Relaxed structures from a DFT study of Si2H6 adsorbed on hydroxylated wurtzite ZnO(10-10), with 3.0 terminal OH, 3.0 bridging OH and 3.0 H2O per nm²

They can include metastable forms and reference structures, such as a clean host or a free molecule. Learned potentials proposed many of the starting structures, and made any amorphous part.

A slab (H38O80Si2Zn64), relaxed in r2SCAN+rVV10 with the first 88 atoms held:
184
Lattice="12.9027 0 0 0 10.3924 0 0 0 35" pbc="T T F"
H 1.854 4.167 5.003
H 8.318 4.17 5.008
H 1.847 9.373 5
H 8.319 9.37 5.009
H 6.069 4.037 5.57
H 12.515 4.037 5.569
H 6.075 9.238 5.571
H 12.517 9.236 5.568
O 1.286 4.003 5.761
O 5.088 4.026 5.765
O 7.744 4.007 5.762
O 11.533 4.026 5.764
O 1.282 9.206 5.76
O 5.092 9.226 5.764
O 7.747 9.205 5.763
O 11.533 9.224 5.76
H 4.942 3.122 6.176
H 11.389 3.121 6.174
H 4.946 8.321 6.171
H 11.388 8.32 6.169
H 1.544 2.453 6.562
H 7.999 2.456 6.565
H 1.546 7.647 6.561
H 8.002 7.651 6.565
O 4.84 1.925 7.349
O 11.291 1.925 7.347
Zn 1.596 5.087 7.326
Zn 8.048 5.091 7.327
O 4.841 7.121 7.347
O 11.292 7.121 7.347
Zn 1.595 10.286 7.326
Zn 8.048 10.287 7.33
Zn 4.858 0.016 7.388
Zn 11.307 0.016 7.384
O 1.598 1.899 7.387
O 8.049 1.902 7.389
Zn 4.857 5.213 7.388
Zn 11.308 5.212 7.388
O 1.599 7.095 7.386
O 8.051 7.097 7.39
Zn 3.285 2.573 8.286
Zn 6.37 2.577 8.334
Zn 9.738 2.574 8.288
Zn 12.822 2.575 8.333
O 3.223 4.545 8.29
O 9.675 4.546 8.292
Zn 3.287 7.769 8.285
Zn 6.372 7.772 8.333
Zn 9.739 7.77 8.288
Zn 12.823 7.772 8.332
O 3.223 9.742 8.289
O 9.676 9.742 8.292
O 0.008 4.541 8.365
O 6.46 4.542 8.366
O 0.007 9.737 8.365
O 6.46 9.737 8.367
O 3.217 1.942 10.145
O 9.669 1.943 10.146
O 3.217 7.139 10.144
O 9.669 7.139 10.147
O 0 1.941 10.18
O 6.451 1.942 10.181
Zn 0.002 5.164 10.217
Zn 3.221 5.161 10.169
Zn 6.453 5.164 10.218
Zn 9.673 5.161 10.171
O 0 7.138 10.18
O 6.451 7.138 10.181
Zn 0.001 10.359 10.217
Zn 3.221 10.357 10.169
Zn 6.452 10.36 10.218
Zn 9.673 10.357 10.171
Zn 1.617 2.58 11.08
Zn 4.825 2.575 11.082
Zn 8.068 2.58 11.08
Zn 11.278 2.576 11.082
O 1.624 4.546 11.136
O 4.824 4.545 11.131
O 8.075 4.546 11.136
O 11.277 4.545 11.132
Zn 1.617 7.777 11.079
Zn 4.826 7.771 11.081
Zn 8.068 7.777 11.08
Zn 11.279 7.772 11.082
O 1.623 9.742 11.136
O 4.824 9.74 11.131
O 8.075 9.743 11.136
O 11.276 9.74 11.132
O 1.597 1.964 12.953
O 4.841 1.96 12.956
O 8.05 1.965 12.953
O 11.295 1.96 12.957
Zn 1.606 5.19 12.99
Zn 4.839 5.184 12.983
Zn 8.06 5.19 12.989
Zn 11.295 5.185 12.985
O 1.596 7.159 12.953
O 4.84 7.156 12.956
O 8.049 7.158 12.952
O 11.296 7.157 12.958
Zn 1.609 10.387 12.988
Zn 4.84 10.38 12.982
Zn 8.056 10.389 12.986
Zn 11.293 10.38 12.983
Zn 3.216 2.585 13.877
Zn 6.448 2.581 13.915
Zn 9.67 2.587 13.875
Zn 12.901 2.583 13.918
O 0.001 4.561 13.935
O 3.22 4.557 13.904
O 6.453 4.558 13.923
O 9.675 4.559 13.905
Zn 3.215 7.779 13.878
Zn 6.448 7.776 13.913
Zn 9.669 7.777 13.876
Zn 12.901 7.774 13.923
O 9.669 9.75 13.893
O 0.003 9.752 13.923
O 3.222 9.751 13.899
O 6.452 9.754 13.925
Zn 9.738 0.001 15.732
O 3.211 1.961 15.724
O 9.665 1.965 15.725
O 3.207 7.155 15.725
O 9.661 7.155 15.726
Zn 3.305 10.389 15.743
O 6.446 1.963 15.791
O 12.898 1.967 15.796
Zn 3.298 5.191 15.751
Zn 6.382 5.188 15.782
Zn 9.755 5.188 15.753
Zn 12.834 5.187 15.797
O 6.446 7.16 15.789
O 12.896 7.162 15.805
Zn 6.379 10.384 15.783
Zn 12.842 10.387 15.779
Zn 4.815 2.632 16.7
Zn 11.268 2.632 16.707
O 1.619 4.511 16.697
O 4.833 4.54 16.73
O 8.068 4.512 16.684
Zn 4.814 7.827 16.698
Zn 11.262 7.835 16.701
O 1.627 9.711 16.675
O 4.833 9.736 16.732
O 8.066 9.71 16.686
O 11.276 9.745 16.703
Zn 1.622 2.506 16.765
Zn 8.07 2.51 16.758
O 11.284 4.543 16.751
Zn 1.622 7.706 16.774
Zn 8.069 7.705 16.757
H 1.675 5.067 17.521
H 8.112 5.068 17.509
H 1.674 10.263 17.503
H 8.121 10.261 17.511
H 4.733 0.54 17.91
H 11.169 0.514 17.851
H 4.745 5.738 17.91
H 11.178 5.747 17.932
O 1.93 1.411 18.321
O 4.586 1.444 18.321
O 8.39 1.429 18.32
O 11.04 1.404 18.312
O 1.95 6.606 18.323
O 4.597 6.641 18.32
O 8.366 6.594 18.309
O 10.999 6.651 18.331
H 10.055 1.431 18.5
H 3.604 1.452 18.515
H 3.613 6.648 18.51
H 10.004 6.639 18.487
H 0.049 8.998 18.772
H 1.358 1.556 19.079
H 7.831 1.59 19.084
H 1.403 6.787 19.093
H 7.819 6.77 19.079
H 9.587 9.167 19.081
Si 12.554 9.006 20.204
Si 10.226 9.15 20.42
H 0.172 7.757 20.823
H 0.332 10.155 20.857
H 9.837 10.388 21.143
H 9.701 7.981 21.171

A slab (H38O80Si2Zn64), relaxed in r2SCAN+rVV10 with the first 88 atoms held:
184
Lattice="12.9027 0 0 0 10.3924 0 0 0 35" pbc="T T F"
H 1.854 4.167 5.003
H 8.318 4.17 5.008
H 1.847 9.373 5
H 8.319 9.37 5.009
H 6.069 4.037 5.57
H 12.515 4.037 5.569
H 6.075 9.238 5.571
H 12.517 9.236 5.568
O 1.286 4.003 5.761
O 5.088 4.026 5.765
O 7.744 4.007 5.762
O 11.533 4.026 5.764
O 1.282 9.206 5.76
O 5.092 9.226 5.764
O 7.747 9.205 5.763
O 11.533 9.224 5.76
H 4.942 3.122 6.176
H 11.389 3.121 6.174
H 4.946 8.321 6.171
H 11.388 8.32 6.169
H 1.544 2.453 6.562
H 7.999 2.456 6.565
H 1.546 7.647 6.561
H 8.002 7.651 6.565
O 4.84 1.925 7.349
O 11.291 1.925 7.347
Zn 1.596 5.087 7.326
Zn 8.048 5.091 7.327
O 4.841 7.121 7.347
O 11.292 7.121 7.347
Zn 1.595 10.286 7.326
Zn 8.048 10.287 7.33
Zn 4.858 0.016 7.388
Zn 11.307 0.016 7.384
O 1.598 1.899 7.387
O 8.049 1.902 7.389
Zn 4.857 5.213 7.388
Zn 11.308 5.212 7.388
O 1.599 7.095 7.386
O 8.051 7.097 7.39
Zn 3.285 2.573 8.286
Zn 6.37 2.577 8.334
Zn 9.738 2.574 8.288
Zn 12.822 2.575 8.333
O 3.223 4.545 8.29
O 9.675 4.546 8.292
Zn 3.287 7.769 8.285
Zn 6.372 7.772 8.333
Zn 9.739 7.77 8.288
Zn 12.823 7.772 8.332
O 3.223 9.742 8.289
O 9.676 9.742 8.292
O 0.008 4.541 8.365
O 6.46 4.542 8.366
O 0.007 9.737 8.365
O 6.46 9.737 8.367
O 3.217 1.942 10.145
O 9.669 1.943 10.146
O 3.217 7.139 10.144
O 9.669 7.139 10.147
O 0 1.941 10.18
O 6.451 1.942 10.181
Zn 0.002 5.164 10.217
Zn 3.221 5.161 10.169
Zn 6.453 5.164 10.218
Zn 9.673 5.161 10.171
O 0 7.138 10.18
O 6.451 7.138 10.181
Zn 0.001 10.359 10.217
Zn 3.221 10.357 10.169
Zn 6.452 10.36 10.218
Zn 9.673 10.357 10.171
Zn 1.617 2.58 11.08
Zn 4.825 2.575 11.082
Zn 8.068 2.58 11.08
Zn 11.278 2.576 11.082
O 1.624 4.546 11.136
O 4.824 4.545 11.131
O 8.075 4.546 11.136
O 11.277 4.545 11.132
Zn 1.617 7.777 11.079
Zn 4.826 7.771 11.081
Zn 8.068 7.777 11.08
Zn 11.279 7.772 11.082
O 1.623 9.742 11.136
O 4.824 9.74 11.131
O 8.075 9.743 11.136
O 11.276 9.74 11.132
O 1.598 1.962 12.952
O 4.844 1.96 12.958
O 8.047 1.963 12.954
O 11.293 1.96 12.956
Zn 1.605 5.193 12.986
Zn 4.842 5.183 12.983
Zn 8.061 5.191 12.988
Zn 11.293 5.185 12.983
O 1.599 7.161 12.952
O 4.844 7.157 12.957
O 8.048 7.16 12.953
O 11.294 7.157 12.957
Zn 1.609 10.386 12.989
Zn 4.843 10.38 12.984
Zn 8.058 10.387 12.99
Zn 11.291 10.38 12.984
Zn 3.217 2.581 13.877
Zn 6.45 2.578 13.923
Zn 9.667 2.583 13.878
Zn 12.9 2.58 13.913
O 0.002 4.558 13.926
O 3.218 4.554 13.893
O 6.454 4.556 13.922
O 9.674 4.556 13.899
Zn 3.219 7.782 13.875
Zn 6.449 7.779 13.918
Zn 9.668 7.781 13.876
Zn 12.9 7.777 13.915
O 0.002 9.754 13.924
O 3.224 9.755 13.905
O 6.452 9.757 13.934
O 9.672 9.754 13.904
O 3.211 1.958 15.727
O 9.659 1.96 15.725
Zn 3.287 5.197 15.732
Zn 9.758 5.193 15.743
O 3.214 7.161 15.725
O 9.663 7.157 15.723
O 6.445 1.966 15.805
O 12.898 1.964 15.79
Zn 6.391 5.191 15.777
Zn 12.831 5.188 15.784
O 6.447 7.163 15.795
O 12.898 7.16 15.791
Zn 3.304 10.384 15.753
Zn 6.383 10.384 15.796
Zn 9.75 10.388 15.751
Zn 12.834 10.384 15.783
Zn 4.811 2.638 16.703
Zn 11.266 2.631 16.698
O 1.616 4.514 16.687
O 4.825 4.548 16.702
O 8.079 4.516 16.674
O 11.285 4.54 16.733
Zn 4.818 7.828 16.707
Zn 11.267 7.829 16.7
O 1.618 9.708 16.684
O 8.071 9.708 16.696
O 11.285 9.737 16.731
Zn 1.619 2.509 16.758
Zn 8.073 2.511 16.773
Zn 1.62 7.706 16.758
Zn 8.075 7.703 16.764
O 4.833 9.739 16.75
H 1.67 5.065 17.512
H 8.125 5.067 17.502
H 1.663 10.263 17.509
H 8.127 10.264 17.52
H 4.73 0.549 17.931
H 11.196 0.542 17.91
H 4.718 5.71 17.85
H 11.186 5.737 17.91
O 1.918 1.398 18.31
O 8.401 1.411 18.323
O 11.048 1.445 18.32
O 4.551 1.452 18.332
O 1.941 6.626 18.321
O 4.59 6.599 18.311
O 8.384 6.609 18.321
O 11.039 6.64 18.321
H 3.555 1.441 18.487
H 10.064 1.452 18.51
H 3.605 6.627 18.5
H 10.057 6.649 18.514
H 6.5 3.817 18.764
H 1.373 1.573 19.081
H 7.855 1.596 19.093
H 3.134 3.971 19.077
H 1.381 6.788 19.085
H 7.812 6.754 19.079
Si 6.103 3.811 20.196
Si 3.774 3.944 20.416
H 6.631 2.561 20.806
H 6.779 4.96 20.855
H 3.382 5.174 21.149
H 3.256 2.765 21.157

A slab (H38O80Si2Zn64), relaxed in r2SCAN+rVV10 with the first 88 atoms held:
184
Lattice="12.9027 0 0 0 10.3924 0 0 0 35" pbc="T T F"
H 1.854 4.167 5.003
H 8.318 4.17 5.008
H 1.847 9.373 5
H 8.319 9.37 5.009
H 6.069 4.037 5.57
H 12.515 4.037 5.569
H 6.075 9.238 5.571
H 12.517 9.236 5.568
O 1.286 4.003 5.761
O 5.088 4.026 5.765
O 7.744 4.007 5.762
O 11.533 4.026 5.764
O 1.282 9.206 5.76
O 5.092 9.226 5.764
O 7.747 9.205 5.763
O 11.533 9.224 5.76
H 4.942 3.122 6.176
H 11.389 3.121 6.174
H 4.946 8.321 6.171
H 11.388 8.32 6.169
H 1.544 2.453 6.562
H 7.999 2.456 6.565
H 1.546 7.647 6.561
H 8.002 7.651 6.565
O 4.84 1.925 7.349
O 11.291 1.925 7.347
Zn 1.596 5.087 7.326
Zn 8.048 5.091 7.327
O 4.841 7.121 7.347
O 11.292 7.121 7.347
Zn 1.595 10.286 7.326
Zn 8.048 10.287 7.33
Zn 4.858 0.016 7.388
Zn 11.307 0.016 7.384
O 1.598 1.899 7.387
O 8.049 1.902 7.389
Zn 4.857 5.213 7.388
Zn 11.308 5.212 7.388
O 1.599 7.095 7.386
O 8.051 7.097 7.39
Zn 3.285 2.573 8.286
Zn 6.37 2.577 8.334
Zn 9.738 2.574 8.288
Zn 12.822 2.575 8.333
O 3.223 4.545 8.29
O 9.675 4.546 8.292
Zn 3.287 7.769 8.285
Zn 6.372 7.772 8.333
Zn 9.739 7.77 8.288
Zn 12.823 7.772 8.332
O 3.223 9.742 8.289
O 9.676 9.742 8.292
O 0.008 4.541 8.365
O 6.46 4.542 8.366
O 0.007 9.737 8.365
O 6.46 9.737 8.367
O 3.217 1.942 10.145
O 9.669 1.943 10.146
O 3.217 7.139 10.144
O 9.669 7.139 10.147
O 0 1.941 10.18
O 6.451 1.942 10.181
Zn 0.002 5.164 10.217
Zn 3.221 5.161 10.169
Zn 6.453 5.164 10.218
Zn 9.673 5.161 10.171
O 0 7.138 10.18
O 6.451 7.138 10.181
Zn 0.001 10.359 10.217
Zn 3.221 10.357 10.169
Zn 6.452 10.36 10.218
Zn 9.673 10.357 10.171
Zn 1.617 2.58 11.08
Zn 4.825 2.575 11.082
Zn 8.068 2.58 11.08
Zn 11.278 2.576 11.082
O 1.624 4.546 11.136
O 4.824 4.545 11.131
O 8.075 4.546 11.136
O 11.277 4.545 11.132
Zn 1.617 7.777 11.079
Zn 4.826 7.771 11.081
Zn 8.068 7.777 11.08
Zn 11.279 7.772 11.082
O 1.623 9.742 11.136
O 4.824 9.74 11.131
O 8.075 9.743 11.136
O 11.276 9.74 11.132
O 1.597 1.964 12.952
O 4.841 1.96 12.957
O 8.048 1.963 12.953
O 11.292 1.961 12.957
Zn 1.607 5.193 12.988
Zn 4.839 5.185 12.983
Zn 8.057 5.192 12.988
Zn 11.291 5.186 12.983
O 1.595 7.162 12.953
O 4.84 7.157 12.957
O 8.048 7.16 12.954
O 11.291 7.158 12.959
Zn 1.606 10.388 12.987
Zn 4.839 10.38 12.983
Zn 8.058 10.386 12.989
Zn 11.292 10.38 12.983
Zn 3.216 2.586 13.875
Zn 6.448 2.581 13.917
Zn 9.667 2.585 13.875
Zn 12.899 2.584 13.913
O 0.001 4.561 13.927
O 3.22 4.559 13.903
O 6.451 4.559 13.927
O 9.672 4.558 13.901
Zn 3.216 7.78 13.878
Zn 6.446 7.776 13.918
Zn 9.665 7.779 13.883
Zn 12.898 7.779 13.919
O 0.002 9.756 13.926
O 3.219 9.753 13.9
O 6.451 9.754 13.925
O 9.673 9.752 13.901
O 3.206 1.964 15.722
O 9.662 1.959 15.723
Zn 3.298 5.194 15.748
Zn 9.745 5.195 15.745
O 3.208 7.158 15.727
O 9.654 7.161 15.736
Zn 3.292 10.391 15.744
Zn 9.758 10.388 15.745
O 6.445 1.964 15.795
O 12.898 1.969 15.79
Zn 6.382 5.188 15.786
Zn 12.834 5.194 15.785
O 6.44 7.162 15.796
O 12.891 7.166 15.798
Zn 6.374 10.384 15.783
Zn 12.837 10.388 15.784
Zn 4.812 2.633 16.7
Zn 11.266 2.637 16.692
O 1.616 4.521 16.694
O 4.83 4.542 16.732
O 8.069 4.509 16.684
O 11.28 4.546 16.728
Zn 4.812 7.831 16.709
Zn 11.26 7.833 16.712
O 1.616 9.714 16.694
O 4.822 9.74 16.725
O 8.072 9.713 16.671
O 11.289 9.742 16.731
Zn 1.618 2.514 16.76
Zn 8.073 2.503 16.76
Zn 1.618 7.708 16.763
Zn 8.062 7.705 16.774
H 1.667 5.077 17.517
H 8.121 5.074 17.504
H 8.111 10.244 17.504
H 1.665 10.271 17.517
H 4.722 0.544 17.913
H 11.183 0.553 17.915
H 4.725 5.73 17.904
H 11.177 5.714 17.887
O 1.919 1.428 18.323
O 4.572 1.448 18.32
O 8.372 1.445 18.348
O 11.042 1.459 18.32
O 1.928 6.624 18.327
O 4.586 6.633 18.323
O 8.339 6.595 18.329
O 11.043 6.615 18.318
H 3.589 1.459 18.511
H 10.063 1.475 18.523
H 3.605 6.649 18.521
H 10.076 6.627 18.547
H 6.398 9.117 18.939
H 7.681 6.667 19.027
H 9.863 9.203 18.989
H 1.347 1.592 19.078
H 7.808 1.669 19.094
H 1.354 6.783 19.081
Si 9.271 9.153 20.35
Si 6.944 9.444 20.285
H 6.578 0.456 20.606
H 9.614 7.847 20.969
H 9.883 10.234 21.167
H 6.281 8.555 21.274

A slab (H38O80Si2Zn64), relaxed in r2SCAN+rVV10 with the first 88 atoms held:
184
Lattice="12.9027 0 0 0 10.3924 0 0 0 35" pbc="T T F"
H 1.854 4.167 5.003
H 8.318 4.17 5.008
H 1.847 9.373 5
H 8.319 9.37 5.009
H 6.069 4.037 5.57
H 12.515 4.037 5.569
H 6.075 9.238 5.571
H 12.517 9.236 5.568
O 1.286 4.003 5.761
O 5.088 4.026 5.765
O 7.744 4.007 5.762
O 11.533 4.026 5.764
O 1.282 9.206 5.76
O 5.092 9.226 5.764
O 7.747 9.205 5.763
O 11.533 9.224 5.76
H 4.942 3.122 6.176
H 11.389 3.121 6.174
H 4.946 8.321 6.171
H 11.388 8.32 6.169
H 1.544 2.453 6.562
H 7.999 2.456 6.565
H 1.546 7.647 6.561
H 8.002 7.651 6.565
O 4.84 1.925 7.349
O 11.291 1.925 7.347
Zn 1.596 5.087 7.326
Zn 8.048 5.091 7.327
O 4.841 7.121 7.347
O 11.292 7.121 7.347
Zn 1.595 10.286 7.326
Zn 8.048 10.287 7.33
Zn 4.858 0.016 7.388
Zn 11.307 0.016 7.384
O 1.598 1.899 7.387
O 8.049 1.902 7.389
Zn 4.857 5.213 7.388
Zn 11.308 5.212 7.388
O 1.599 7.095 7.386
O 8.051 7.097 7.39
Zn 3.285 2.573 8.286
Zn 6.37 2.577 8.334
Zn 9.738 2.574 8.288
Zn 12.822 2.575 8.333
O 3.223 4.545 8.29
O 9.675 4.546 8.292
Zn 3.287 7.769 8.285
Zn 6.372 7.772 8.333
Zn 9.739 7.77 8.288
Zn 12.823 7.772 8.332
O 3.223 9.742 8.289
O 9.676 9.742 8.292
O 0.008 4.541 8.365
O 6.46 4.542 8.366
O 0.007 9.737 8.365
O 6.46 9.737 8.367
O 3.217 1.942 10.145
O 9.669 1.943 10.146
O 3.217 7.139 10.144
O 9.669 7.139 10.147
O 0 1.941 10.18
O 6.451 1.942 10.181
Zn 0.002 5.164 10.217
Zn 3.221 5.161 10.169
Zn 6.453 5.164 10.218
Zn 9.673 5.161 10.171
O 0 7.138 10.18
O 6.451 7.138 10.181
Zn 0.001 10.359 10.217
Zn 3.221 10.357 10.169
Zn 6.452 10.36 10.218
Zn 9.673 10.357 10.171
Zn 1.617 2.58 11.08
Zn 4.825 2.575 11.082
Zn 8.068 2.58 11.08
Zn 11.278 2.576 11.082
O 1.624 4.546 11.136
O 4.824 4.545 11.131
O 8.075 4.546 11.136
O 11.277 4.545 11.132
Zn 1.617 7.777 11.079
Zn 4.826 7.771 11.081
Zn 8.068 7.777 11.08
Zn 11.279 7.772 11.082
O 1.623 9.742 11.136
O 4.824 9.74 11.131
O 8.075 9.743 11.136
O 11.276 9.74 11.132
Zn 1.625 0 12.967
Zn 8.04 0 12.958
Zn 11.3 0.011 12.958
O 1.621 1.971 12.967
O 4.839 1.969 12.972
O 8.056 1.971 12.978
O 11.297 1.988 13.007
Zn 1.63 5.216 12.964
Zn 4.841 5.187 12.971
Zn 8.067 5.194 12.975
Zn 11.294 5.21 12.961
O 1.581 7.182 12.989
O 4.819 7.159 12.966
O 8.06 7.161 12.975
O 11.3 7.178 12.994
Zn 4.821 10.39 12.964
Zn 0.04 2.634 13.858
Zn 3.23 2.612 13.888
Zn 6.441 2.602 13.898
Zn 9.652 2.622 13.853
O 3.219 4.585 13.939
O 6.466 4.575 13.943
Zn 3.213 7.805 13.885
Zn 6.433 7.788 13.875
Zn 9.668 7.796 13.87
Zn 12.897 7.824 13.929
O 3.214 9.779 13.947
O 6.444 9.764 13.92
O 9.675 9.769 13.899
O -0.001 4.605 13.969
O 9.7 4.584 13.977
O 0 9.795 13.961
Zn 6.323 0.036 15.733
Zn 0.098 0.112 15.735
Zn 9.589 0.095 15.65
Zn 0.085 5.354 15.719
Zn 3.316 0.045 15.767
O 3.225 2.011 15.765
O 6.449 2.003 15.802
O 9.63 2.048 15.829
O 0.086 2.072 15.822
Zn 6.367 5.209 15.776
Zn 3.342 5.251 15.755
Zn 9.659 5.276 15.757
O 3.189 7.213 15.766
O 6.405 7.177 15.769
O 9.663 7.213 15.796
O 12.856 7.291 15.921
Zn 11.308 2.663 16.418
O 11.277 9.923 16.647
Zn 4.83 2.683 16.71
Zn 7.987 7.739 16.715
Zn 4.811 7.881 16.701
Zn 11.21 7.897 16.742
O 8.042 9.748 16.675
Zn 1.707 2.63 16.83
Zn 8 2.576 16.816
O 1.627 4.635 16.772
O 4.844 4.594 16.793
O 8.09 4.578 16.79
Zn 1.656 7.794 16.835
O 1.624 9.806 16.802
O 4.836 9.793 16.788
O 11.364 4.625 16.888
H 7.977 10.274 17.504
H 8.086 5.148 17.603
H 1.733 5.2 17.585
H 11.085 10.228 17.551
H 1.702 10.372 17.614
H 4.789 0.578 17.915
H 4.796 5.795 17.934
O 8.058 1.445 18.426
O 4.69 1.481 18.362
O 2.001 1.554 18.409
H 11.472 2.226 18.39
O 2.022 6.729 18.411
O 4.681 6.701 18.359
O 8.225 6.768 18.388
Si 11.652 4.933 18.504
H 3.717 1.519 18.578
H 3.706 6.727 18.575
O 10.443 7.99 18.648
H 12.173 6.303 18.66
H 9.552 7.479 18.693
H 9.138 0.78 18.92
H 10.251 8.902 18.948
H 7.287 1.516 19
H 12.699 4.014 19.029
H 7.504 6.878 19.017
O 10.076 0.298 19.198
H 1.534 1.797 19.212
H 1.508 6.917 19.2
H 10.399 4.746 19.272
Si 11.169 1.421 19.635
H 12.442 0.771 20.024
H 10.692 2.365 20.67
